Relaxed structures from a DFT study of one Mg atom on free-standing monolayer h-BN with a Stone-Wales defect

They can include metastable forms and reference structures, such as a clean host or a free molecule. Learned potentials proposed many of the starting structures, and made any amorphous part.

A slab (B36MgN36), relaxed in r2SCAN+rVV10:
73
Lattice="14.9964 0 0 -7.4982 12.9873 0 0 0 14" pbc="T T F"
N 6.745 10.276 5.122
B 5.505 11.035 5.242
B 6.792 8.888 5.385
N 4.255 10.383 5.393
B 7.892 11.097 5.376
N 5.635 12.466 5.383
B 7.083 12.574 5.549
N 5.541 8.219 5.571
N 8.076 8.249 5.568
B 4.29 8.961 5.594
N -5.784 10.509 5.616
B 3.057 11.17 5.599
B 11.946 0.301 5.652
B 9.288 9.037 5.652
N 3.133 12.617 5.665
B 9.374 0.357 5.838
B 8.108 6.823 5.786
N -4.449 8.329 5.836
N 1.794 10.486 5.771
N 11.989 1.749 5.904
N 9.414 1.796 5.941
N 6.858 6.118 5.921
N 9.369 6.115 5.892
B 5.59 6.83 5.895
B 10.596 6.869 5.922
N 3.053 8.307 5.889
B -3.229 9.095 5.933
B 1.804 9.051 5.915
N -3.281 10.558 5.931
B 0.544 11.219 5.871
B -4.57 11.294 5.878
N 0.58 12.659 5.892
B 6.814 0.393 6.031
B 8.149 2.521 6.047
B 10.702 2.487 5.956
N 10.668 3.941 6.014
N 8.143 3.962 6.049
B 9.401 4.669 5.983
B -0.713 9.084 6.034
N -0.73 10.526 5.95
B -2 11.252 5.978
N 0.255 0.663 6.057
N 6.871 1.828 6.126
B 13.245 2.481 6.145
B 6.884 4.69 6.099
B 11.904 4.683 6.111
N -3.143 6.147 6.07
N -1.967 8.369 6.052
N 0.55 8.363 6.098
N -1.986 12.695 6.054
N -4.596 12.76 6.104
B 4.245 0.437 6.204
N 4.354 6.174 6.195
B -1.928 6.919 6.15
B 3.096 6.906 6.184
B 1.725 0.689 6.298
N -0.388 1.929 6.325
B 5.631 2.559 6.297
N -1.826 3.959 6.264
N 5.633 4.003 6.308
N -0.675 6.217 6.342
B 0.578 6.937 6.309
N 4.362 1.871 6.418
B 4.394 4.761 6.414
N 1.851 6.243 6.442
B -0.638 4.778 6.467
B 3.184 2.666 6.666
B 0.709 2.753 6.688
N 3.156 4.1 6.688
B 1.893 4.833 6.671
N 1.937 2.015 6.759
N 0.63 4.156 6.758
Mg 6.79 10.991 8.878

A slab (B36MgN36), relaxed in r2SCAN+rVV10:
73
Lattice="14.9964 0 0 -7.4982 12.9873 0 0 0 14" pbc="T T F"
N 6.788 10.26 5.117
B 5.548 11.019 5.236
B 6.835 8.872 5.381
N 4.298 10.367 5.388
B 7.935 11.081 5.371
N 5.678 12.451 5.375
B 7.126 12.558 5.543
B 11.989 0.284 5.647
N 5.584 8.203 5.567
N 8.118 8.233 5.564
B 4.333 8.945 5.59
B 9.331 9.021 5.649
N -5.741 10.493 5.613
B 3.1 11.154 5.594
N 3.176 12.601 5.659
B 9.416 0.341 5.833
B 8.151 6.807 5.783
N -4.406 8.313 5.833
N 1.837 10.47 5.767
N 12.032 1.733 5.9
N 9.457 1.779 5.936
N 6.901 6.102 5.917
N 9.412 6.099 5.888
B 5.633 6.814 5.892
B 10.639 6.853 5.918
N 3.096 8.291 5.885
B 1.847 9.035 5.911
B -3.186 9.079 5.928
N -3.238 10.542 5.927
N -0.687 10.51 5.945
B 0.587 11.203 5.866
B -4.528 11.277 5.874
N 0.622 12.643 5.887
B 6.857 0.377 6.026
B 8.192 2.504 6.041
B 10.745 2.471 5.951
N 8.186 3.946 6.045
N 10.71 3.925 6.01
B 9.444 4.653 5.979
N -1.924 8.353 6.047
B -0.67 9.068 6.029
B -1.957 11.236 5.973
N -1.943 12.678 6.049
N 0.297 0.645 6.057
N 6.914 1.812 6.121
B 13.287 2.464 6.142
B 6.927 4.674 6.095
B 11.947 4.667 6.106
N -3.1 6.131 6.065
B -1.885 6.903 6.145
N 0.593 8.347 6.093
N -4.553 12.744 6.101
B 4.288 0.421 6.2
N 4.397 6.158 6.19
B 3.139 6.89 6.18
B 1.767 0.672 6.295
N -0.346 1.912 6.324
B 5.673 2.543 6.291
N -1.783 3.942 6.259
N 5.676 3.987 6.303
N -0.632 6.201 6.336
B 0.621 6.921 6.304
N 4.405 1.854 6.412
B 4.437 4.744 6.409
N 1.894 6.227 6.437
B -0.595 4.761 6.461
B 3.227 2.65 6.659
B 0.751 2.736 6.683
N 3.199 4.084 6.681
B 1.936 4.817 6.664
N 1.98 1.999 6.753
N 0.673 4.139 6.751
Mg 6.707 10.911 8.883

A slab (B36MgN36), relaxed in r2SCAN+rVV10:
73
Lattice="14.9964 0 0 -7.4982 12.9873 0 0 0 14" pbc="T T F"
N 6.774 10.262 5.122
B 5.533 11.02 5.244
B 6.82 8.87 5.365
N 4.282 10.367 5.376
B 7.918 11.08 5.399
N 5.663 12.448 5.409
N 5.567 8.198 5.53
N 8.103 8.23 5.553
B 4.316 8.942 5.559
N -5.758 10.49 5.635
B 3.083 11.152 5.592
B 7.108 12.554 5.589
B 11.973 0.281 5.674
B 9.314 9.018 5.655
N 3.16 12.598 5.676
B 8.135 6.803 5.766
N -4.423 8.31 5.842
N 3.078 8.286 5.847
N 1.82 10.467 5.758
B 9.4 0.338 5.85
N 12.016 1.729 5.931
N 6.883 6.097 5.887
N 9.395 6.096 5.884
B 5.615 6.809 5.853
B 10.622 6.85 5.923
B 1.829 9.031 5.888
B -3.204 9.076 5.941
N -3.255 10.539 5.947
B 0.57 11.2 5.87
B -4.545 11.275 5.901
N 0.606 12.639 5.902
B 6.841 0.373 6.043
N 9.441 1.776 5.954
B 10.728 2.468 5.972
N 8.169 3.942 6.041
N 10.694 3.922 6.024
B 9.427 4.65 5.98
B -0.687 9.065 6.027
N -0.704 10.507 5.951
B -1.974 11.233 5.99
N 0.278 0.639 6.108
N 6.898 1.809 6.132
B 8.176 2.501 6.05
B 6.91 4.671 6.076
B 11.931 4.664 6.121
N -3.118 6.128 6.076
N 4.379 6.153 6.149
B 3.121 6.885 6.142
N 0.576 8.343 6.076
N -1.941 8.35 6.052
N -4.571 12.74 6.134
N -1.96 12.675 6.071
B 4.271 0.418 6.223
B 13.271 2.461 6.173
B -1.902 6.9 6.15
B 1.751 0.669 6.333
B 5.657 2.541 6.294
N -1.8 3.94 6.281
N 5.659 3.984 6.287
N -0.648 6.198 6.335
B 0.604 6.917 6.288
N -0.363 1.909 6.364
N 4.389 1.853 6.425
B 4.419 4.742 6.385
N 1.878 6.223 6.411
B -0.611 4.76 6.471
B 3.212 2.65 6.669
B 0.736 2.736 6.709
N 3.183 4.084 6.671
B 1.921 4.816 6.655
N 1.966 2 6.78
N 0.659 4.141 6.761
Mg 6.766 10.859 8.878

A slab (B36MgN36), relaxed in r2SCAN+rVV10:
73
Lattice="14.9964 0 0 -7.4982 12.9873 0 0 0 14" pbc="T T F"
N 6.816 10.273 5.117
B 5.574 11.028 5.24
B 6.861 8.877 5.34
N 4.321 10.374 5.35
B 7.957 11.087 5.417
N 5.704 12.454 5.426
N 5.606 8.203 5.483
N 8.143 8.236 5.535
B 4.354 8.946 5.514
N -5.72 10.496 5.649
B 3.123 11.157 5.575
B 7.147 12.558 5.621
B 12.012 0.286 5.687
B 8.174 6.808 5.741
B 9.353 9.023 5.655
N 1.858 10.473 5.732
N 3.2 12.603 5.677
N 6.922 6.101 5.844
B 5.653 6.811 5.8
N -4.385 8.315 5.843
N 3.115 8.289 5.791
B 1.867 9.035 5.848
B 9.44 0.342 5.852
N 12.055 1.733 5.948
N 9.434 6.101 5.871
B 10.661 6.855 5.919
B -3.165 9.081 5.942
N -0.665 10.512 5.941
B 0.609 11.204 5.858
B -4.507 11.279 5.918
N 0.646 12.643 5.901
B 6.88 0.377 6.043
N 9.48 1.78 5.958
B 8.215 2.506 6.043
B 10.767 2.473 5.98
N 8.208 3.947 6.023
N 10.733 3.927 6.026
B 6.948 4.675 6.043
B 9.466 4.655 5.97
N 0.615 8.347 6.041
N -1.902 8.355 6.044
B -0.648 9.069 6.009
N -3.216 10.544 5.955
B -1.935 11.238 5.993
N 0.315 0.641 6.146
N 6.937 1.813 6.125
B 11.969 4.669 6.125
N -3.079 6.133 6.075
N 4.416 6.155 6.089
B -1.864 6.905 6.142
B 3.158 6.887 6.085
N -1.921 12.679 6.077
B 4.311 0.422 6.232
B 13.309 2.465 6.192
N -4.532 12.744 6.154
B 5.696 2.546 6.278
N -1.761 3.945 6.289
N 5.697 3.989 6.252
B 4.457 4.747 6.341
N -0.608 6.204 6.318
B 0.643 6.922 6.254
B 1.79 0.674 6.359
N -0.325 1.913 6.393
N 4.429 1.858 6.42
N 1.917 6.227 6.364
B -0.572 4.766 6.465
N 3.223 4.091 6.64
B 1.961 4.823 6.625
B 0.777 2.744 6.72
B 3.252 2.658 6.661
N 2.008 2.009 6.791
N 0.7 4.149 6.752
Mg 6.784 10.845 8.883

A slab (B36MgN36), relaxed in r2SCAN+rVV10:
73
Lattice="14.9964 0 0 -7.4982 12.9873 0 0 0 14" pbc="T T F"
Mg -6.732 12.746 5.011
N 6.782 10.263 7.344
B 5.542 11.018 7.452
B 6.829 8.871 7.583
N 4.291 10.363 7.581
B 7.936 11.086 7.568
N 5.671 12.448 7.594
N 5.576 8.197 7.739
N 8.111 8.227 7.761
B 4.324 8.938 7.758
N -5.748 10.486 7.842
B 3.09 11.146 7.786
B 7.123 12.563 7.759
B 11.98 0.276 7.869
B 9.322 9.014 7.866
N 1.827 10.461 7.948
N 3.167 12.592 7.869
B 9.407 0.331 8.043
B 5.623 6.803 8.041
B 8.143 6.798 7.964
N 3.084 8.279 8.032
N 12.022 1.721 8.138
N 9.447 1.769 8.147
N 6.891 6.091 8.076
N 9.402 6.09 8.083
B 10.629 6.843 8.126
N -4.416 8.304 8.05
B 1.836 9.023 8.074
B -3.195 9.068 8.144
N -0.697 10.499 8.146
B 0.577 11.192 8.062
B -4.535 11.265 8.112
N 0.613 12.632 8.094
B 6.848 0.366 8.234
B 8.182 2.494 8.238
B 10.735 2.461 8.172
N 8.176 3.936 8.228
N 10.7 3.914 8.225
B 9.434 4.643 8.176
N -1.933 8.342 8.249
B -0.679 9.057 8.218
N -3.246 10.531 8.153
B -1.966 11.225 8.19
N 6.904 1.802 8.318
B 6.917 4.664 8.259
B 11.938 4.655 8.324
N -3.111 6.12 8.277
N 4.385 6.144 8.322
B -1.895 6.892 8.346
B 3.127 6.876 8.316
N 0.583 8.334 8.26
N -4.565 12.731 8.349
N -1.953 12.667 8.267
B 4.279 0.41 8.422
N 0.276 0.611 8.383
B 13.276 2.448 8.394
B 5.663 2.534 8.475
N -1.793 3.93 8.488
N 5.665 3.977 8.461
N -0.64 6.189 8.524
B 0.611 6.908 8.468
B 1.754 0.654 8.573
N 4.396 1.845 8.612
N -0.362 1.889 8.615
B 4.425 4.733 8.554
N 1.884 6.213 8.581
B -0.604 4.751 8.665
N 3.19 4.075 8.84
B 1.927 4.806 8.827
B 3.219 2.642 8.854
B 0.743 2.726 8.921
N 0.667 4.131 8.947
N 1.975 1.993 8.989

A slab (B36MgN36), relaxed in r2SCAN+rVV10:
73
Lattice="14.9964 0 0 -7.4982 12.9873 0 0 0 14" pbc="T T F"
Mg 1.173 2.485 5.143
N 6.754 10.265 7.192
B 5.513 11.02 7.305
B 6.798 8.868 7.4
N 4.259 10.365 7.408
N 5.543 8.193 7.532
B 7.897 11.08 7.472
N 5.642 12.447 7.484
N 8.08 8.226 7.59
B 4.291 8.936 7.56
B 3.06 11.147 7.624
B 11.949 0.277 7.743
B 9.289 9.014 7.712
N -5.783 10.486 7.709
N 3.137 12.593 7.728
B 7.086 12.552 7.675
B 5.589 6.799 7.837
B 8.111 6.797 7.786
N 3.05 8.277 7.827
N 1.795 10.462 7.775
B 9.376 0.331 7.899
N 6.858 6.089 7.883
N 9.37 6.09 7.918
N -4.449 8.305 7.895
B 1.803 9.023 7.886
B 0.546 11.193 7.903
N 0.582 12.632 7.947
N 11.991 1.723 8.005
N 9.417 1.769 8.005
B 10.704 2.462 8.031
B 9.402 4.644 8.016
B 10.597 6.844 7.969
B -3.229 9.07 7.992
N -3.28 10.533 8.007
N -0.729 10.501 7.986
B -1.998 11.227 8.041
B -4.57 11.268 7.975
B 6.816 0.366 8.089
B 8.151 2.495 8.086
N 8.144 3.936 8.065
N 10.669 3.916 8.076
B 6.884 4.663 8.08
N -3.143 6.122 8.124
N 4.35 6.141 8.119
B 3.093 6.874 8.115
N -1.965 8.344 8.089
N 0.551 8.335 8.078
B -0.711 9.058 8.051
N -1.984 12.668 8.125
N 0.249 0.624 8.231
N 6.873 1.802 8.168
B 11.905 4.658 8.176
B -1.927 6.894 8.188
N -4.596 12.733 8.216
B 4.247 0.411 8.284
B 5.631 2.535 8.319
B 13.245 2.454 8.255
N -1.825 3.934 8.345
N 5.632 3.978 8.287
B 0.58 6.91 8.291
B 1.726 0.661 8.428
B 4.392 4.734 8.373
N -0.672 6.192 8.362
N 1.853 6.214 8.397
N 4.365 1.848 8.467
N -0.391 1.899 8.472
B -0.635 4.756 8.518
B 3.189 2.647 8.71
N 3.159 4.08 8.681
B 1.897 4.812 8.667
B 0.713 2.734 8.788
N 0.636 4.139 8.811
N 1.945 1.998 8.857

A slab (B36MgN36), relaxed in r2SCAN+rVV10:
73
Lattice="14.9964 0 0 -7.4982 12.9873 0 0 0 14" pbc="T T F"
Mg 1.148 2.736 5.154
N 6.747 10.272 7.195
B 5.506 11.029 7.308
B 6.793 8.879 7.426
N 4.255 10.375 7.433
B 7.893 11.091 7.453
N 5.636 12.458 7.464
N 5.539 8.206 7.581
N 8.075 8.237 7.608
B 4.288 8.949 7.606
B 3.055 11.159 7.64
B 7.082 12.565 7.641
B 11.945 0.289 7.727
B 9.285 9.026 7.712
N -5.787 10.498 7.694
N 3.132 12.605 7.724
B 8.107 6.81 7.813
N 1.791 10.474 7.8
B 9.372 0.344 7.895
N 6.854 6.103 7.928
N 9.367 6.103 7.932
B 5.586 6.814 7.892
N -4.452 8.317 7.895
N 3.048 8.291 7.885
B 1.8 9.037 7.927
B 0.542 11.206 7.914
N 0.578 12.646 7.946
N 11.987 1.736 7.985
N 9.412 1.783 8
B 10.7 2.475 8.022
B 9.399 4.657 8.026
B 10.594 6.857 7.973
B -3.232 9.082 7.991
N -3.283 10.545 7.998
N -0.733 10.513 7.995
B -2.002 11.24 8.038
B -4.573 11.281 7.957
B 6.812 0.38 8.086
B 8.147 2.508 8.092
N 8.14 3.949 8.082
N 10.665 3.929 8.073
B 6.881 4.677 8.115
N -3.146 6.134 8.126
N 0.547 8.348 8.115
N -1.969 8.356 8.099
B -0.715 9.071 8.07
N -1.988 12.682 8.117
N 0.248 0.641 8.186
N 6.869 1.815 8.173
B 13.241 2.467 8.234
B 11.902 4.671 8.173
N 4.348 6.157 8.182
B -1.931 6.907 8.198
B 3.091 6.889 8.175
N -4.599 12.747 8.192
B 4.243 0.424 8.273
B 5.628 2.547 8.334
N -1.828 3.947 8.338
N 5.629 3.99 8.323
B 0.576 6.923 8.329
B 1.722 0.674 8.399
N -0.394 1.912 8.441
B 4.39 4.747 8.42
N -0.676 6.204 8.383
N 1.849 6.228 8.448
N 4.36 1.859 8.471
B -0.64 4.767 8.527
B 3.184 2.656 8.72
N 3.155 4.09 8.715
B 1.892 4.822 8.701
N 1.938 2.006 8.846
B 0.708 2.743 8.778
N 0.63 4.148 8.824

A slab (B36MgN36), relaxed in r2SCAN+rVV10:
73
Lattice="14.9964 0 0 -7.4982 12.9873 0 0 0 14" pbc="T T F"
Mg -6.707 12.772 5.03
N 6.795 10.252 7.312
B 5.554 11.006 7.421
B 6.841 8.857 7.533
N 4.302 10.351 7.533
B 7.947 11.072 7.554
N 5.684 12.434 7.582
N 5.586 8.181 7.67
N 8.122 8.212 7.718
B 4.335 8.923 7.692
B 3.101 11.132 7.745
B 9.332 9 7.839
N -5.738 10.472 7.827
B 7.135 12.548 7.756
N 3.179 12.577 7.844
B 11.992 0.261 7.854
B 8.154 6.783 7.915
N 1.837 10.446 7.9
B 9.419 0.316 8.018
N 6.901 6.075 8.012
N 9.413 6.075 8.045
B 5.633 6.786 7.968
N -4.406 8.289 8.026
N 3.093 8.263 7.957
B 1.846 9.008 8.013
B 0.588 11.177 8.026
N 12.033 1.705 8.126
N 9.459 1.754 8.124
B 9.445 4.628 8.141
B 10.639 6.828 8.097
B -3.185 9.053 8.12
N -3.236 10.516 8.133
N -0.686 10.484 8.111
B -4.525 11.25 8.099
N 0.624 12.617 8.068
B 6.859 0.35 8.208
B 10.746 2.446 8.153
B 8.193 2.479 8.206
N 8.187 3.921 8.187
N 10.711 3.9 8.201
B 6.927 4.648 8.203
N 4.393 6.127 8.243
B 3.136 6.859 8.24
N -1.922 8.327 8.216
N 0.593 8.319 8.203
B -0.669 9.042 8.177
B -1.955 11.21 8.166
N -1.942 12.652 8.246
N 6.916 1.787 8.286
B 11.948 4.641 8.3
N -3.101 6.105 8.251
B -1.884 6.877 8.313
N -4.554 12.715 8.338
B 4.29 0.395 8.402
N 0.286 0.595 8.383
B 13.287 2.434 8.381
B 5.674 2.519 8.435
N 5.675 3.962 8.404
B 0.622 6.893 8.413
N -1.783 3.916 8.467
B 4.435 4.718 8.489
N -0.629 6.174 8.483
N 1.895 6.197 8.515
B 1.765 0.64 8.565
N 4.408 1.831 8.581
N -0.352 1.875 8.607
B -0.593 4.737 8.633
B 3.231 2.63 8.82
N 3.201 4.062 8.787
B 1.939 4.793 8.775
B 0.755 2.714 8.902
N 0.68 4.119 8.912
N 1.988 1.981 8.97

A slab (B36MgN36), relaxed in r2SCAN+rVV10:
73
Lattice="14.9964 0 0 -7.4982 12.9873 0 0 0 14" pbc="T T F"
B 1.869 0.346 5.214
B 4.368 0.347 5.231
B 6.867 0.347 5.247
B 11.866 0.346 5.235
B 14.365 0.346 5.211
N -0.631 1.789 5.19
N 1.869 1.79 5.204
N 4.368 1.79 5.236
N 11.866 1.79 5.227
B 0.619 2.511 5.194
B 3.119 2.511 5.226
B 10.616 2.511 5.245
B 13.115 2.511 5.207
N -1.881 3.954 5.212
N 0.619 3.954 5.199
N 3.118 3.954 5.238
B -0.631 4.676 5.211
B 1.869 4.676 5.226
B 11.866 4.676 5.237
N -3.13 6.119 5.244
N -0.631 6.119 5.226
N 1.869 6.119 5.243
B -1.881 6.84 5.236
B 0.619 6.84 5.238
N -1.881 8.283 5.239
N 0.619 8.283 5.245
B -3.13 9.005 5.243
B -0.631 9.005 5.241
N -5.63 10.448 5.243
N -3.13 10.448 5.236
N -0.631 10.448 5.24
B -4.38 11.169 5.233
B -1.881 11.169 5.236
B 0.619 11.169 5.247
B 8.117 11.169 5.239
N -6.88 12.612 5.218
N -4.38 12.612 5.223
N -1.881 12.612 5.236
N 0.619 12.612 5.248
N 3.118 12.612 5.247
N 5.618 12.612 5.23
B 9.367 0.347 5.25
N 6.867 1.79 5.257
N 9.367 1.79 5.254
B 5.618 2.511 5.255
B 8.117 2.511 5.263
N 5.618 3.954 5.269
N 8.117 3.954 5.275
N 10.616 3.954 5.251
B 4.368 4.676 5.262
B 6.867 4.676 5.279
B 9.367 4.676 5.268
N 4.368 6.119 5.274
N 6.867 6.119 5.287
N 9.367 6.119 5.273
B 3.118 6.84 5.263
B 5.618 6.84 5.283
B 8.117 6.84 5.281
B 10.616 6.84 5.258
N -4.38 8.283 5.254
N 3.118 8.283 5.267
N 5.618 8.283 5.281
N 8.117 8.283 5.274
B 1.869 9.005 5.256
B 4.368 9.005 5.272
B 6.867 9.005 5.272
B 9.367 9.005 5.258
N 1.869 10.448 5.254
N 4.368 10.448 5.262
N 6.867 10.448 5.255
B 3.118 11.169 5.255
B 5.618 11.169 5.25
Mg -0.273 2.851 8.81

A slab (B36MgN36), relaxed in r2SCAN+rVV10:
73
Lattice="14.9964 0 0 -7.4982 12.9873 0 0 0 14" pbc="T T F"
N 4.345 6.142 5.687
N 1.844 6.162 5.681
B 0.587 6.879 5.719
B 3.094 6.873 5.692
N 3.105 3.993 5.844
N 5.603 3.973 5.823
B 1.855 4.726 5.809
B 4.353 4.7 5.762
B 6.855 4.687 5.818
N -3.159 6.149 5.829
N 6.847 6.131 5.785
N -0.663 6.161 5.754
B -1.915 6.879 5.801
B 5.593 6.852 5.767
N 0.579 8.323 5.761
N 3.085 8.313 5.766
B 1.833 9.037 5.816
N 8.106 3.967 5.898
B -0.652 4.716 5.884
B 9.36 4.68 5.904
B 11.847 4.702 5.922
N 9.348 6.13 5.851
B 8.095 6.846 5.864
B 10.591 6.86 5.862
N -4.413 8.308 5.949
N -1.926 8.33 5.858
N 5.58 8.286 5.901
B -0.671 9.043 5.855
B 4.329 9.019 5.945
N 1.831 10.472 5.941
B 6.843 0.373 6.032
N 6.854 1.813 5.987
B 5.606 2.536 5.962
B 8.114 2.526 5.985
N -1.905 4 5.984
N 0.619 4.027 5.959
N 10.609 3.96 6.001
N 8.084 8.288 6.018
B -3.173 9.048 5.992
N -0.678 10.483 5.951
B 0.583 11.197 5.966
N 0.59 12.637 6.019
B 9.349 0.362 6.107
N 4.356 1.828 6.128
N 9.361 1.806 6.104
B 3.118 2.582 6.141
B 9.338 8.992 6.119
B -1.923 11.204 6.085
B 3.08 11.18 6.13
N -1.916 12.645 6.115
B 10.63 2.511 6.175
B 6.81 8.972 6.152
N 4.319 10.431 6.205
N -3.19 10.495 6.174
N 3.082 12.619 6.236
B 4.351 0.39 6.277
B 13.131 2.585 6.348
N 11.872 1.796 6.437
B 0.612 2.648 6.407
N -5.661 10.405 6.498
B -4.418 11.209 6.476
B 11.829 0.308 6.589
N 1.904 1.927 6.553
N -4.385 12.678 6.646
N -0.611 2.025 6.66
N 6.781 10.33 6.655
B 5.501 11.123 6.689
B 8.055 10.825 7.01
B 2.081 0.624 7.124
N 5.418 12.481 7.074
Mg 14.176 0.669 7.934
B -6.618 12.033 8.052
N 1.225 0.25 8.319

A slab (B36MgN36), relaxed in r2SCAN+rVV10:
73
Lattice="14.9964 0 0 -7.4982 12.9873 0 0 0 14" pbc="T T F"
Mg -0.67 2.865 5.182
B 5.623 2.51 8.749
N 5.623 3.954 8.744
N 8.122 3.954 8.747
B 6.872 4.675 8.744
N 6.872 6.118 8.746
N 9.372 6.118 8.75
B 1.874 0.346 8.785
B 4.373 0.346 8.762
B 6.872 0.346 8.758
B 9.372 0.346 8.773
B 11.871 0.346 8.797
B 14.371 0.345 8.808
N -0.626 1.789 8.818
N 1.874 1.789 8.787
N 4.373 1.789 8.757
N 6.872 1.789 8.751
N 9.372 1.789 8.767
N 11.871 1.789 8.797
B 0.625 2.51 8.801
B 3.123 2.511 8.768
B 8.122 2.51 8.753
B 10.621 2.511 8.776
B 13.12 2.51 8.806
N -1.875 3.954 8.795
N 0.624 3.954 8.792
N 3.123 3.954 8.761
N 10.622 3.954 8.766
B -0.626 4.676 8.787
B 1.874 4.675 8.771
B 4.373 4.675 8.75
B 9.372 4.675 8.752
B 11.871 4.675 8.773
N -3.125 6.118 8.761
N -0.626 6.118 8.77
N 1.874 6.118 8.763
N 4.373 6.118 8.752
B -1.876 6.84 8.762
B 0.624 6.84 8.765
B 3.123 6.84 8.759
B 5.623 6.84 8.753
B 8.122 6.84 8.751
B 10.621 6.84 8.754
N -4.375 8.283 8.756
N -1.876 8.282 8.758
N 0.624 8.283 8.762
N 3.123 8.283 8.765
N 5.623 8.283 8.765
N 8.122 8.283 8.76
B -3.125 9.004 8.758
B -0.626 9.004 8.761
B 1.874 9.004 8.767
B 4.373 9.004 8.771
B 6.872 9.004 8.77
B 9.372 9.004 8.762
N -5.625 10.447 8.772
N -3.125 10.447 8.761
N -0.626 10.447 8.761
N 1.874 10.447 8.773
N 4.373 10.447 8.784
N 6.872 10.447 8.785
B -4.375 11.169 8.768
B -1.876 11.169 8.76
B 0.624 11.169 8.767
B 3.123 11.169 8.782
B 5.623 11.168 8.792
B 8.122 11.168 8.785
N -6.874 12.612 8.796
N -4.375 12.612 8.772
N -1.876 12.612 8.758
N 0.624 12.612 8.765
N 3.123 12.612 8.786
N 5.623 12.612 8.803

A slab (B36MgN36), relaxed in r2SCAN+rVV10:
73
Lattice="14.9964 0 0 -7.4982 12.9873 0 0 0 14" pbc="T T F"
Mg 9.303 3.205 4.805
N 6.816 10.245 7.54
B 6.86 8.847 7.736
N 4.32 10.345 7.743
B 5.574 11 7.654
B 7.957 11.058 7.831
N 5.703 12.424 7.846
N 5.604 8.17 7.856
N 8.142 8.204 7.929
B 4.352 8.915 7.886
B 3.121 11.127 7.964
B 7.146 12.528 8.038
B 12.011 0.255 8.1
B 8.173 6.775 8.126
N 3.111 8.255 8.149
B 9.35 8.992 8.059
N 1.855 10.441 8.111
N -5.722 10.464 8.062
N 3.198 12.572 8.079
N 6.919 6.067 8.217
B 5.65 6.777 8.162
N -4.387 8.283 8.243
B 1.864 9.002 8.215
B 0.607 11.173 8.245
B 9.438 0.309 8.256
N 9.432 6.069 8.268
B 10.658 6.823 8.318
B -3.168 9.049 8.339
N -0.668 10.48 8.328
B -4.509 11.248 8.326
N 0.644 12.611 8.298
B 6.878 0.345 8.442
N 9.479 1.748 8.374
N 12.052 1.701 8.366
B 10.766 2.44 8.397
N 8.206 3.915 8.428
N 10.73 3.895 8.441
B 6.945 4.643 8.426
B 9.464 4.623 8.376
N 4.411 6.12 8.443
B 3.154 6.853 8.44
N -1.904 8.323 8.432
N 0.612 8.314 8.41
B -0.65 9.038 8.39
N -3.218 10.512 8.355
B -1.937 11.206 8.388
N 6.935 1.781 8.526
B 8.213 2.473 8.451
B 11.967 4.638 8.531
N -3.082 6.101 8.474
B -1.866 6.874 8.532
N -1.922 12.647 8.476
B 4.309 0.39 8.633
N 0.312 0.605 8.576
B 13.308 2.433 8.608
N 5.694 3.957 8.629
B 0.641 6.889 8.624
N -4.534 12.713 8.565
B 5.693 2.514 8.668
N -1.763 3.915 8.695
B 4.454 4.714 8.706
N -0.61 6.172 8.702
N 1.915 6.194 8.726
B 1.787 0.642 8.774
N 4.427 1.828 8.813
N -0.329 1.881 8.815
B -0.573 4.736 8.858
N 3.221 4.061 9.014
B 1.959 4.793 8.998
B 3.251 2.628 9.05
B 0.776 2.715 9.125
N 0.7 4.121 9.142
N 2.007 1.981 9.195
